Relaxed structures from a DFT study of the gas-phase abstraction WOCl4 + SiH3 → WOCl3 + SiH3Cl

They can include metastable forms and fragments. Learned potentials proposed many of the starting structures.

The products' complex (4 Cl, 3 H, 1 O, 1 Si and 1 W atoms, doublet), relaxed in ωB97X-D3(BJ):
10
pbc="F F F"
W 0.9 -1.275 -0.527
Cl -1.339 -1.111 -1.062
Cl 1.227 -2.911 -2.076
Cl 0.212 0.195 1.518
Cl 1.901 -2.497 1.135
O 1.824 -0.028 -1.143
Si -1.017 1.68 0.641
H -0.785 2.847 1.517
H -0.514 1.895 -0.724
H -2.408 1.207 0.721

The reactants' complex (4 Cl, 3 H, 1 O, 1 Si and 1 W atoms, doublet), relaxed in ωB97X-D3(BJ):
10
pbc="F F F"
W -0.43 -0.269 1.208
Cl 1.84 -0.212 0.849
Cl -2.652 -0.126 0.696
Cl -0.371 2.018 1.248
Cl -0.421 -2.348 0.254
O -0.488 -0.639 2.827
Si 0.498 0.465 -2.076
H 1.286 -0.778 -2.248
H 1.316 1.641 -1.696
H -0.579 0.247 -1.061
